Relaxed structures from a DFT study of an adlayer of NH2 on Mo/N-terminated β-Mo2N(001)

They can include metastable forms and reference structures, such as a clean host or a free molecule. Learned potentials proposed many of the starting structures, and made any amorphous part.

A slab (H24Mo72N48), relaxed in rev-vdW-DF2 with the first 72 atoms held:
144
Lattice="12.0037 0 0 -3.0009 9.0027 0 0 0 27.5" pbc="T T F"
Mo 1.511 1.5 6
Mo 7.512 1.5 6
Mo -1.49 4.501 6
Mo 4.511 4.501 6
Mo 1.51 7.502 6
Mo 7.512 7.502 6
N 0.01 0 6.094
N 6.012 0 6.094
N 3.011 3.001 6.094
N 9.013 3.001 6.094
N 0.01 6.002 6.094
N 6.012 6.002 6.094
Mo 4.511 1.5 6.189
Mo 10.513 1.5 6.189
Mo 1.511 4.501 6.189
Mo 7.512 4.501 6.189
Mo -1.49 7.502 6.189
Mo 4.511 7.502 6.189
Mo 3.011 0 7.997
Mo 9.013 0 7.997
Mo 0.01 3.001 7.997
Mo 6.012 3.001 7.997
Mo 3.011 6.002 7.997
Mo 9.013 6.002 7.997
N 1.511 1.5 8.091
N 7.512 1.5 8.091
N -1.49 4.501 8.091
N 4.511 4.501 8.091
N 1.51 7.502 8.091
N 7.512 7.502 8.091
Mo 0.01 0 8.185
Mo 6.012 0 8.185
Mo 3.011 3.001 8.185
Mo 9.013 3.001 8.185
Mo 0.01 6.002 8.185
Mo 6.012 6.002 8.185
Mo 4.511 1.5 9.993
Mo 10.513 1.5 9.993
Mo 1.511 4.501 9.993
Mo 7.512 4.501 9.993
Mo -1.49 7.502 9.993
Mo 4.511 7.502 9.993
N 3.011 0 10.088
N 9.013 0 10.088
N 0.01 3.001 10.088
N 6.012 3.001 10.088
N 3.011 6.002 10.088
N 9.013 6.002 10.088
Mo 1.511 1.5 10.182
Mo 7.512 1.5 10.182
Mo -1.49 4.501 10.182
Mo 4.511 4.501 10.182
Mo 1.51 7.502 10.182
Mo 7.512 7.502 10.182
Mo 0.01 0 11.99
Mo 6.012 0 11.99
Mo 3.011 3.001 11.99
Mo 9.013 3.001 11.99
Mo 0.01 6.002 11.99
Mo 6.012 6.002 11.99
N 4.511 1.5 12.084
N 10.513 1.5 12.084
N 1.511 4.501 12.084
N 7.512 4.501 12.084
N -1.49 7.502 12.084
N 4.511 7.502 12.084
Mo 3.011 0 12.178
Mo 9.013 0 12.178
Mo 0.01 3.001 12.178
Mo 6.012 3.001 12.178
Mo 3.011 6.002 12.178
Mo 9.013 6.002 12.178
N 3.009 3.023 13.996
N 9.006 3.01 13.999
N 0.01 5.998 14.005
Mo 1.503 7.511 14.023
N 0.003 0.01 14.057
Mo 1.514 1.498 14.052
Mo 7.542 1.471 14.064
Mo -1.474 4.497 14.143
Mo 4.526 4.502 14.056
N 5.999 6.022 14.055
Mo 7.491 7.512 14.076
N 5.986 0.027 14.185
Mo 4.455 1.488 14.248
Mo 10.523 1.541 14.21
Mo 7.578 4.534 14.203
Mo -1.469 7.508 14.227
Mo 4.422 7.503 14.209
Mo 1.52 4.508 14.257
Mo 0.011 3.01 15.98
Mo 6.051 3.068 16.034
Mo 2.963 5.987 15.96
Mo 9.052 5.971 15.987
Mo -0.124 8.928 15.969
Mo 0.016 0.016 16.125
N 7.622 1.458 16.138
N 1.487 1.557 16.106
Mo 3.009 2.958 16.099
Mo 9.031 3.03 16.106
N 4.428 4.498 16.115
Mo -0.013 5.983 16.111
Mo 5.965 5.998 16.115
N 7.611 7.385 16.12
N 1.467 7.544 16.104
Mo 6.109 8.906 16.13
N -1.458 4.486 16.245
Mo 5.874 0.182 16.409
N 6.418 4.536 17.621
N 10.606 0.433 17.682
N 5.677 1.884 17.686
N 5.577 7.438 17.677
N -1.475 8.646 17.684
N -0.01 3.016 18.04
N 2.906 5.82 18.022
H 10.723 1.383 18.064
H 4.757 2.091 18.132
N 3.081 2.744 18.146
N 9.003 2.96 18.129
H 7.34 4.455 18.064
N 9.06 6.006 18.055
N 0.008 6.09 18.118
H 4.647 7.589 18.086
H -1.573 7.729 18.137
H 5.694 4.422 18.338
N 2.881 8.515 18.27
H 1.427 0.377 18.393
H 6.436 1.904 18.373
H 0.842 2.606 18.43
H -0.039 3.982 18.398
H 2.036 5.428 18.401
H 6.254 7.38 18.445
H 2.803 7.478 18.423
H 9.122 5.083 18.504
H 3.715 5.378 18.46
H 8.309 6.525 18.514
H 7.659 8.769 18.46
H 2.724 1.912 18.618
H 8.528 2.183 18.595
H 9.92 3.095 18.581
H -0.897 5.961 18.592
H 0.539 6.837 18.573
H 3.008 3.545 18.776
H 5.684 0.062 19.107

A slab (H24Mo72N48), relaxed in rev-vdW-DF2 with the first 72 atoms held:
144
Lattice="12.0037 0 0 -3.0009 9.0027 0 0 0 27.5" pbc="T T F"
Mo 1.511 1.5 6
Mo 7.512 1.5 6
Mo -1.49 4.501 6
Mo 4.511 4.501 6
Mo 1.51 7.502 6
Mo 7.512 7.502 6
N 0.01 0 6.094
N 6.012 0 6.094
N 3.011 3.001 6.094
N 9.013 3.001 6.094
N 0.01 6.002 6.094
N 6.012 6.002 6.094
Mo 4.511 1.5 6.189
Mo 10.513 1.5 6.189
Mo 1.511 4.501 6.189
Mo 7.512 4.501 6.189
Mo -1.49 7.502 6.189
Mo 4.511 7.502 6.189
Mo 3.011 0 7.997
Mo 9.013 0 7.997
Mo 0.01 3.001 7.997
Mo 6.012 3.001 7.997
Mo 3.011 6.002 7.997
Mo 9.013 6.002 7.997
N 1.511 1.5 8.091
N 7.512 1.5 8.091
N -1.49 4.501 8.091
N 4.511 4.501 8.091
N 1.51 7.502 8.091
N 7.512 7.502 8.091
Mo 0.01 0 8.185
Mo 6.012 0 8.185
Mo 3.011 3.001 8.185
Mo 9.013 3.001 8.185
Mo 0.01 6.002 8.185
Mo 6.012 6.002 8.185
Mo 4.511 1.5 9.993
Mo 10.513 1.5 9.993
Mo 1.511 4.501 9.993
Mo 7.512 4.501 9.993
Mo -1.49 7.502 9.993
Mo 4.511 7.502 9.993
N 3.011 0 10.088
N 9.013 0 10.088
N 0.01 3.001 10.088
N 6.012 3.001 10.088
N 3.011 6.002 10.088
N 9.013 6.002 10.088
Mo 1.511 1.5 10.182
Mo 7.512 1.5 10.182
Mo -1.49 4.501 10.182
Mo 4.511 4.501 10.182
Mo 1.51 7.502 10.182
Mo 7.512 7.502 10.182
Mo 0.01 0 11.99
Mo 6.012 0 11.99
Mo 3.011 3.001 11.99
Mo 9.013 3.001 11.99
Mo 0.01 6.002 11.99
Mo 6.012 6.002 11.99
N 4.511 1.5 12.084
N 10.513 1.5 12.084
N 1.511 4.501 12.084
N 7.512 4.501 12.084
N -1.49 7.502 12.084
N 4.511 7.502 12.084
Mo 3.011 0 12.178
Mo 9.013 0 12.178
Mo 0.01 3.001 12.178
Mo 6.012 3.001 12.178
Mo 3.011 6.002 12.178
Mo 9.013 6.002 12.178
N 0.01 0.003 14.012
N 3.018 3.012 14.004
N 9.019 2.989 14
Mo -1.492 4.509 14.05
Mo 7.515 7.492 14.014
N 3.006 8.994 13.991
Mo 1.482 1.5 14.106
Mo 7.509 1.516 14.064
N 6.026 6.009 14.089
Mo 1.526 7.497 14.064
Mo 4.471 1.506 14.214
Mo 1.488 4.473 14.226
Mo 4.534 4.507 14.154
Mo 7.575 4.508 14.224
N 0.01 5.997 14.161
Mo 4.542 7.575 14.193
Mo 10.506 1.49 14.263
Mo -1.495 7.505 14.28
Mo 6.039 8.957 15.936
Mo 2.994 0.015 15.993
Mo 5.959 0.166 16.031
Mo -0.007 3.03 16.021
Mo 8.95 6.011 15.966
Mo 3.027 6.075 16.032
N 7.601 1.497 16.119
Mo 2.902 2.888 16.104
Mo 6.009 2.957 16.114
Mo 9.016 3.003 16.114
N -1.489 4.539 16.134
N 7.428 7.413 16.103
Mo 8.971 8.959 16.142
N 1.398 1.442 16.203
N 4.313 4.335 16.192
Mo 5.799 5.775 16.154
N 1.535 7.618 16.163
Mo 0.121 5.93 16.362
N 1.817 5.536 17.645
N 4.441 6.525 17.634
N 5.634 1.415 17.709
N 6.352 4.373 17.715
N 2.96 0.036 18.025
H 1.929 4.589 18.043
N 8.787 5.995 18.016
H 4.676 7.484 17.968
N 5.869 8.888 17.974
N 2.959 2.895 18.138
N -0.043 3.02 18.066
N 9.056 2.974 18.136
H 7.29 4.39 18.118
N 8.949 8.971 18.126
H 4.717 1.338 18.167
N -0.505 6.168 18.22
H 1.98 0.037 18.354
H 8.794 0.832 18.359
H 6.383 1.408 18.408
H -0.361 3.921 18.446
H 9 5.072 18.425
H 4.292 5.912 18.443
H 1.873 6.234 18.393
H 7.899 6.333 18.395
H -1.5 6.391 18.404
H 6.69 8.463 18.417
H 0.868 2.811 18.495
H 5.668 4.273 18.471
H 0.415 8.234 18.459
H -0.186 0.85 18.637
H 2.848 1.963 18.569
H 9.978 2.838 18.575
H 3.704 3.396 18.626
H 8.903 8.129 18.705
H 8.304 2.664 18.754
H 0.026 6.031 19.082

A slab (H26Mo72N49), relaxed in rev-vdW-DF2 with the first 72 atoms held:
147
Lattice="12.0037 0 0 -3.0009 9.0027 0 0 0 27.5" pbc="T T F"
Mo 1.511 1.5 6
Mo 7.512 1.5 6
Mo -1.49 4.501 6
Mo 4.511 4.501 6
Mo 1.51 7.502 6
Mo 7.512 7.502 6
N 0.01 0 6.094
N 6.012 0 6.094
N 3.011 3.001 6.094
N 9.013 3.001 6.094
N 0.01 6.002 6.094
N 6.012 6.002 6.094
Mo 4.511 1.5 6.189
Mo 10.513 1.5 6.189
Mo 1.511 4.501 6.189
Mo 7.512 4.501 6.189
Mo -1.49 7.502 6.189
Mo 4.511 7.502 6.189
Mo 3.011 0 7.997
Mo 9.013 0 7.997
Mo 0.01 3.001 7.997
Mo 6.012 3.001 7.997
Mo 3.011 6.002 7.997
Mo 9.013 6.002 7.997
N 1.511 1.5 8.091
N 7.512 1.5 8.091
N -1.49 4.501 8.091
N 4.511 4.501 8.091
N 1.51 7.502 8.091
N 7.512 7.502 8.091
Mo 0.01 0 8.185
Mo 6.012 0 8.185
Mo 3.011 3.001 8.185
Mo 9.013 3.001 8.185
Mo 0.01 6.002 8.185
Mo 6.012 6.002 8.185
Mo 4.511 1.5 9.993
Mo 10.513 1.5 9.993
Mo 1.511 4.501 9.993
Mo 7.512 4.501 9.993
Mo -1.49 7.502 9.993
Mo 4.511 7.502 9.993
N 3.011 0 10.088
N 9.013 0 10.088
N 0.01 3.001 10.088
N 6.012 3.001 10.088
N 3.011 6.002 10.088
N 9.013 6.002 10.088
Mo 1.511 1.5 10.182
Mo 7.512 1.5 10.182
Mo -1.49 4.501 10.182
Mo 4.511 4.501 10.182
Mo 1.51 7.502 10.182
Mo 7.512 7.502 10.182
Mo 0.01 0 11.99
Mo 6.012 0 11.99
Mo 3.011 3.001 11.99
Mo 9.013 3.001 11.99
Mo 0.01 6.002 11.99
Mo 6.012 6.002 11.99
N 4.511 1.5 12.084
N 10.513 1.5 12.084
N 1.511 4.501 12.084
N 7.512 4.501 12.084
N -1.49 7.502 12.084
N 4.511 7.502 12.084
Mo 3.011 0 12.178
Mo 9.013 0 12.178
Mo 0.01 3.001 12.178
Mo 6.012 3.001 12.178
Mo 3.011 6.002 12.178
Mo 9.013 6.002 12.178
N 0.002 0.009 14.047
N 2.998 3.017 13.985
N 9.003 3.007 13.99
N 0.015 6.008 14.018
N 5.992 6.02 14.039
Mo 1.498 7.528 13.981
Mo 7.505 7.502 14.011
Mo 1.508 1.493 14.096
Mo 7.532 1.483 14.122
Mo -1.483 4.488 14.088
Mo 4.527 4.505 14.091
Mo 4.481 1.517 14.23
Mo 10.521 1.539 14.204
Mo 7.578 4.531 14.188
Mo -1.502 7.433 14.216
Mo 4.388 7.531 14.179
N 5.972 0.033 14.313
Mo 1.502 4.488 14.26
Mo -0.002 3.004 15.985
Mo 3.002 6.023 15.97
Mo 9.058 5.97 15.951
N 7.629 7.394 16.04
N 1.533 7.474 16.037
Mo 0.037 0.057 16.101
Mo 2.996 2.999 16.088
Mo 8.996 2.982 16.097
Mo 6.066 3.054 16.05
Mo 0.011 5.952 16.146
Mo 5.963 5.97 16.085
Mo -0.051 8.928 16.099
Mo 6.111 8.874 16.099
N 7.586 1.421 16.203
N 1.51 1.573 16.171
N 4.445 4.49 16.159
N 10.513 4.467 16.182
Mo 5.766 0.276 16.622
N 10.586 0.424 17.641
N 6.519 4.569 17.581
N 5.689 7.37 17.636
N -1.599 8.525 17.622
N 5.628 2.056 17.781
N 1.068 8.987 17.876
H 10.621 1.379 18.017
N -0.096 2.989 18.047
H 7.461 4.498 17.984
N 3.033 5.977 18.03
N 9.146 6.046 18.034
H -1.753 7.577 18.019
N 9.014 2.978 18.117
N 0.182 5.969 18.121
H 4.778 7.503 18.108
H 4.699 2.361 18.169
N 3.03 2.973 18.156
H 5.83 4.482 18.335
H 0.977 8.052 18.303
H 1.478 0.202 18.385
H 0.046 3.943 18.411
H 3.856 5.495 18.401
H 3.063 6.922 18.448
H 6.414 7.308 18.359
H 7.668 8.77 18.424
H 6.352 2.11 18.502
H 0.543 2.365 18.54
H 9.957 3.109 18.521
H 9.301 5.13 18.472
H 1.124 5.86 18.536
H 8.335 6.464 18.498
N 3.595 8.77 18.543
H 3.867 0.708 18.571
H 2.361 2.34 18.599
H 2.865 3.902 18.567
H 7.463 0.292 18.714
H 8.503 2.281 18.664
H -0.6 5.993 18.781
H 5.967 0.014 19.313

A slab (H26Mo72N49), relaxed in rev-vdW-DF2 with the first 72 atoms held:
147
Lattice="12.0037 0 0 -3.0009 9.0027 0 0 0 27.5" pbc="T T F"
Mo 1.511 1.5 6
Mo 7.512 1.5 6
Mo -1.49 4.501 6
Mo 4.511 4.501 6
Mo 1.51 7.502 6
Mo 7.512 7.502 6
N 0.01 0 6.094
N 6.012 0 6.094
N 3.011 3.001 6.094
N 9.013 3.001 6.094
N 0.01 6.002 6.094
N 6.012 6.002 6.094
Mo 4.511 1.5 6.189
Mo 10.513 1.5 6.189
Mo 1.511 4.501 6.189
Mo 7.512 4.501 6.189
Mo -1.49 7.502 6.189
Mo 4.511 7.502 6.189
Mo 3.011 0 7.997
Mo 9.013 0 7.997
Mo 0.01 3.001 7.997
Mo 6.012 3.001 7.997
Mo 3.011 6.002 7.997
Mo 9.013 6.002 7.997
N 1.511 1.5 8.091
N 7.512 1.5 8.091
N -1.49 4.501 8.091
N 4.511 4.501 8.091
N 1.51 7.502 8.091
N 7.512 7.502 8.091
Mo 0.01 0 8.185
Mo 6.012 0 8.185
Mo 3.011 3.001 8.185
Mo 9.013 3.001 8.185
Mo 0.01 6.002 8.185
Mo 6.012 6.002 8.185
Mo 4.511 1.5 9.993
Mo 10.513 1.5 9.993
Mo 1.511 4.501 9.993
Mo 7.512 4.501 9.993
Mo -1.49 7.502 9.993
Mo 4.511 7.502 9.993
N 3.011 0 10.088
N 9.013 0 10.088
N 0.01 3.001 10.088
N 6.012 3.001 10.088
N 3.011 6.002 10.088
N 9.013 6.002 10.088
Mo 1.511 1.5 10.182
Mo 7.512 1.5 10.182
Mo -1.49 4.501 10.182
Mo 4.511 4.501 10.182
Mo 1.51 7.502 10.182
Mo 7.512 7.502 10.182
Mo 0.01 0 11.99
Mo 6.012 0 11.99
Mo 3.011 3.001 11.99
Mo 9.013 3.001 11.99
Mo 0.01 6.002 11.99
Mo 6.012 6.002 11.99
N 4.511 1.5 12.084
N 10.513 1.5 12.084
N 1.511 4.501 12.084
N 7.512 4.501 12.084
N -1.49 7.502 12.084
N 4.511 7.502 12.084
Mo 3.011 0 12.178
Mo 9.013 0 12.178
Mo 0.01 3.001 12.178
Mo 6.012 3.001 12.178
Mo 3.011 6.002 12.178
Mo 9.013 6.002 12.178
N 0.002 0.009 14.047
N 2.998 3.017 13.985
N 9.003 3.007 13.99
N 0.015 6.008 14.018
N 5.992 6.02 14.038
Mo 1.498 7.527 13.981
Mo 7.505 7.501 14.011
Mo 1.508 1.493 14.096
Mo 7.532 1.483 14.121
Mo -1.483 4.488 14.089
Mo 4.527 4.505 14.09
Mo 4.481 1.517 14.23
Mo 10.521 1.539 14.204
Mo 7.578 4.531 14.188
Mo -1.501 7.435 14.216
Mo 4.388 7.532 14.179
N 5.972 0.033 14.314
Mo 1.502 4.488 14.26
Mo -0.001 3.006 15.985
Mo 6.066 3.056 16.05
Mo 3.002 6.024 15.97
Mo 9.058 5.971 15.951
N 7.629 7.396 16.04
N 1.533 7.474 16.037
Mo 0.038 0.057 16.102
Mo 2.996 2.999 16.088
Mo 8.997 2.983 16.097
Mo 0.01 5.953 16.146
Mo 5.964 5.972 16.084
Mo -0.051 8.929 16.099
Mo 6.111 8.876 16.099
N 7.586 1.423 16.202
N 1.51 1.573 16.172
N -1.49 4.467 16.183
N 4.446 4.491 16.157
Mo 5.768 0.277 16.622
N 10.587 0.425 17.641
N 6.518 4.57 17.58
N 5.691 7.371 17.636
N -1.598 8.526 17.622
N 5.63 2.056 17.78
N 1.069 8.989 17.875
H 10.622 1.381 18.017
N -0.094 2.99 18.046
H 7.459 4.501 17.985
N 3.033 5.977 18.03
N 9.146 6.047 18.034
H -1.748 7.579 18.019
N 9.014 2.98 18.117
N 0.181 5.971 18.121
H 4.78 7.503 18.11
H 4.702 2.363 18.169
N 3.033 2.974 18.156
H 5.828 4.483 18.334
H 0.978 8.054 18.302
H 1.479 0.203 18.386
H 0.046 3.945 18.409
H 3.857 5.497 18.401
H 3.062 6.922 18.447
H 6.416 7.308 18.358
H 7.668 8.771 18.425
H 6.356 2.111 18.5
H 0.549 2.367 18.537
H 9.956 3.11 18.524
H 9.298 5.131 18.473
H 1.123 5.864 18.537
H 8.337 6.47 18.498
N 3.596 8.77 18.542
H 3.868 0.71 18.569
H 2.369 2.339 18.603
H 2.867 3.903 18.566
H 7.464 0.292 18.714
H 8.501 2.283 18.662
H -0.603 5.988 18.779
H 5.968 0.016 19.313

A slab (H26Mo72N49), relaxed in rev-vdW-DF2 with the first 72 atoms held:
147
Lattice="12.0037 0 0 -3.0009 9.0027 0 0 0 27.5" pbc="T T F"
Mo 1.511 1.5 6
Mo 7.512 1.5 6
Mo -1.49 4.501 6
Mo 4.511 4.501 6
Mo 1.51 7.502 6
Mo 7.512 7.502 6
N 0.01 0 6.094
N 6.012 0 6.094
N 3.011 3.001 6.094
N 9.013 3.001 6.094
N 0.01 6.002 6.094
N 6.012 6.002 6.094
Mo 4.511 1.5 6.189
Mo 10.513 1.5 6.189
Mo 1.511 4.501 6.189
Mo 7.512 4.501 6.189
Mo -1.49 7.502 6.189
Mo 4.511 7.502 6.189
Mo 3.011 0 7.997
Mo 9.013 0 7.997
Mo 0.01 3.001 7.997
Mo 6.012 3.001 7.997
Mo 3.011 6.002 7.997
Mo 9.013 6.002 7.997
N 1.511 1.5 8.091
N 7.512 1.5 8.091
N -1.49 4.501 8.091
N 4.511 4.501 8.091
N 1.51 7.502 8.091
N 7.512 7.502 8.091
Mo 0.01 0 8.185
Mo 6.012 0 8.185
Mo 3.011 3.001 8.185
Mo 9.013 3.001 8.185
Mo 0.01 6.002 8.185
Mo 6.012 6.002 8.185
Mo 4.511 1.5 9.993
Mo 10.513 1.5 9.993
Mo 1.511 4.501 9.993
Mo 7.512 4.501 9.993
Mo -1.49 7.502 9.993
Mo 4.511 7.502 9.993
N 3.011 0 10.088
N 9.013 0 10.088
N 0.01 3.001 10.088
N 6.012 3.001 10.088
N 3.011 6.002 10.088
N 9.013 6.002 10.088
Mo 1.511 1.5 10.182
Mo 7.512 1.5 10.182
Mo -1.49 4.501 10.182
Mo 4.511 4.501 10.182
Mo 1.51 7.502 10.182
Mo 7.512 7.502 10.182
Mo 0.01 0 11.99
Mo 6.012 0 11.99
Mo 3.011 3.001 11.99
Mo 9.013 3.001 11.99
Mo 0.01 6.002 11.99
Mo 6.012 6.002 11.99
N 4.511 1.5 12.084
N 10.513 1.5 12.084
N 1.511 4.501 12.084
N 7.512 4.501 12.084
N -1.49 7.502 12.084
N 4.511 7.502 12.084
Mo 3.011 0 12.178
Mo 9.013 0 12.178
Mo 0.01 3.001 12.178
Mo 6.012 3.001 12.178
Mo 3.011 6.002 12.178
Mo 9.013 6.002 12.178
Mo 1.49 7.539 13.915
N 11.995 0.009 14.04
N 3.013 2.994 13.979
N 9.006 3.011 13.987
N 5.999 6.01 14.03
Mo 7.493 7.512 14.009
Mo 1.492 1.498 14.106
Mo 7.542 1.5 14.14
Mo -1.481 4.485 14.073
Mo 4.556 4.483 14.078
Mo 4.488 1.496 14.215
Mo 10.529 1.547 14.205
Mo 1.518 4.5 14.224
Mo 7.582 4.525 14.201
N 0.029 6.007 14.18
Mo -1.494 7.405 14.195
Mo 4.419 7.562 14.161
N 5.981 0.026 14.315
Mo 2.942 5.972 15.807
Mo 9.051 5.981 15.939
Mo 0.015 3.056 16.035
N 7.609 7.404 16.033
N 1.517 7.524 15.962
Mo 0.029 0.079 16.093
Mo 3.053 2.973 16.069
Mo 6.051 3.028 16.079
Mo 9.039 2.984 16.09
Mo 5.95 5.956 16.073
Mo -0.101 8.893 16.055
Mo 6.071 8.852 16.103
N 7.604 1.429 16.209
N 1.521 1.59 16.165
N -1.437 4.543 16.166
N 4.425 4.511 16.155
Mo 0.225 5.931 16.489
Mo 5.764 0.245 16.613
N 10.543 0.409 17.639
N 6.467 4.553 17.586
N 5.597 7.328 17.622
N -1.634 8.597 17.631
N 2.076 5.741 17.666
N 3.999 0.097 17.805
N 5.778 1.975 17.839
H 10.448 1.357 18.013
H 7.394 4.461 18.01
N 8.997 6.062 18.04
H 4.647 7.373 18.043
N 0.083 3.017 18.092
N 9.035 2.998 18.133
H 2.168 4.836 18.135
H -1.781 7.687 18.084
N 3.086 2.903 18.152
H 1.496 0.321 18.341
H 3.702 0.929 18.338
H 5.757 4.502 18.325
H 2.265 6.517 18.315
H 4.916 2.189 18.355
N -0.295 6.015 18.384
H 8.166 6.529 18.409
H 6.277 7.266 18.388
H 0.892 8.25 18.372
H 7.641 8.754 18.421
H 6.582 2.014 18.471
H 2.13 2.822 18.531
H 9.009 5.118 18.451
N 3.402 8.475 18.529
H 9.924 3.237 18.584
H -0.136 3.849 18.645
H -1.303 6.071 18.625
H 0.143 2.175 18.668
H 8.572 2.272 18.683
H 3.569 3.645 18.667
H 4.25 8.969 18.843
H 0.321 5.955 19.197
H 2.713 8.683 19.26

A slab (H26Mo72N49), relaxed in rev-vdW-DF2 with the first 72 atoms held:
147
Lattice="12.0037 0 0 -3.0009 9.0027 0 0 0 27.5" pbc="T T F"
Mo 1.511 1.5 6
Mo 7.512 1.5 6
Mo -1.49 4.501 6
Mo 4.511 4.501 6
Mo 1.51 7.502 6
Mo 7.512 7.502 6
N 0.01 0 6.094
N 6.012 0 6.094
N 3.011 3.001 6.094
N 9.013 3.001 6.094
N 0.01 6.002 6.094
N 6.012 6.002 6.094
Mo 4.511 1.5 6.189
Mo 10.513 1.5 6.189
Mo 1.511 4.501 6.189
Mo 7.512 4.501 6.189
Mo -1.49 7.502 6.189
Mo 4.511 7.502 6.189
Mo 3.011 0 7.997
Mo 9.013 0 7.997
Mo 0.01 3.001 7.997
Mo 6.012 3.001 7.997
Mo 3.011 6.002 7.997
Mo 9.013 6.002 7.997
N 1.511 1.5 8.091
N 7.512 1.5 8.091
N -1.49 4.501 8.091
N 4.511 4.501 8.091
N 1.51 7.502 8.091
N 7.512 7.502 8.091
Mo 0.01 0 8.185
Mo 6.012 0 8.185
Mo 3.011 3.001 8.185
Mo 9.013 3.001 8.185
Mo 0.01 6.002 8.185
Mo 6.012 6.002 8.185
Mo 4.511 1.5 9.993
Mo 10.513 1.5 9.993
Mo 1.511 4.501 9.993
Mo 7.512 4.501 9.993
Mo -1.49 7.502 9.993
Mo 4.511 7.502 9.993
N 3.011 0 10.088
N 9.013 0 10.088
N 0.01 3.001 10.088
N 6.012 3.001 10.088
N 3.011 6.002 10.088
N 9.013 6.002 10.088
Mo 1.511 1.5 10.182
Mo 7.512 1.5 10.182
Mo -1.49 4.501 10.182
Mo 4.511 4.501 10.182
Mo 1.51 7.502 10.182
Mo 7.512 7.502 10.182
Mo 0.01 0 11.99
Mo 6.012 0 11.99
Mo 3.011 3.001 11.99
Mo 9.013 3.001 11.99
Mo 0.01 6.002 11.99
Mo 6.012 6.002 11.99
N 4.511 1.5 12.084
N 10.513 1.5 12.084
N 1.511 4.501 12.084
N 7.512 4.501 12.084
N -1.49 7.502 12.084
N 4.511 7.502 12.084
Mo 3.011 0 12.178
Mo 9.013 0 12.178
Mo 0.01 3.001 12.178
Mo 6.012 3.001 12.178
Mo 3.011 6.002 12.178
Mo 9.013 6.002 12.178
N 3.001 3.007 13.987
N 9.005 3.006 13.997
N 0.012 5.996 14.005
N 5.992 6.017 14.043
Mo 1.476 7.531 14.038
Mo 7.5 7.495 14.006
N 0.002 -0.001 14.053
Mo 1.517 1.487 14.121
Mo 7.519 1.491 14.114
Mo -1.467 4.484 14.133
Mo 4.537 4.507 14.077
Mo 4.496 1.513 14.242
Mo 10.535 1.549 14.201
Mo 7.572 4.519 14.204
Mo -1.52 7.43 14.199
Mo 4.383 7.53 14.165
N 5.975 0.033 14.259
Mo 1.522 4.497 14.251
Mo 2.985 6.033 15.909
Mo 0.022 3.001 16.007
Mo 9.049 5.963 15.955
N 7.645 7.404 16.037
Mo 0.069 0.074 16.107
Mo 3.032 3.034 16.082
Mo 9.005 2.976 16.109
Mo 6.075 3.061 16.105
N 4.46 4.523 16.145
Mo -0.009 5.95 16.114
Mo 5.94 6.013 16.092
N 1.52 7.461 16.111
Mo -0.069 8.923 16.064
Mo 6.151 8.896 16.089
N 7.589 1.395 16.186
N 1.551 1.587 16.199
N 10.515 4.45 16.225
Mo 5.816 0.296 16.734
N 10.614 0.426 17.641
N 6.492 4.624 17.6
N 5.648 7.441 17.63
N -1.587 8.497 17.624
N 3.954 0.377 17.791
N 5.939 2.04 17.922
H 10.621 1.374 18.031
H 7.431 4.568 18.006
N 9.087 6.017 18.046
H -1.748 7.555 18.019
N 9.04 2.939 18.139
N -0.032 2.991 18.081
N 2.944 5.946 18.085
N 0.054 5.969 18.148
H 4.726 7.744 18.059
H 3.634 1.3 18.167
N 3.079 2.983 18.162
H 1.523 0.175 18.382
H 5.813 4.531 18.363
H 2.102 5.45 18.407
H 2.963 6.981 18.417
H 6.347 7.361 18.378
N 3.325 8.509 18.403
H 7.682 8.761 18.416
H 6.804 2.117 18.462
H 5.142 2.216 18.538
H 9.989 3.124 18.511
H 0.117 3.914 18.512
H 9.17 5.095 18.493
H 3.782 5.5 18.456
H 8.313 6.507 18.501
H 0.971 8.678 18.536
H 8.667 2.129 18.642
H 0.47 2.268 18.6
H 2.148 3.007 18.59
H -0.863 5.829 18.593
H 0.519 6.74 18.633
H 3.662 3.643 18.678
H 6.353 0.035 19.288
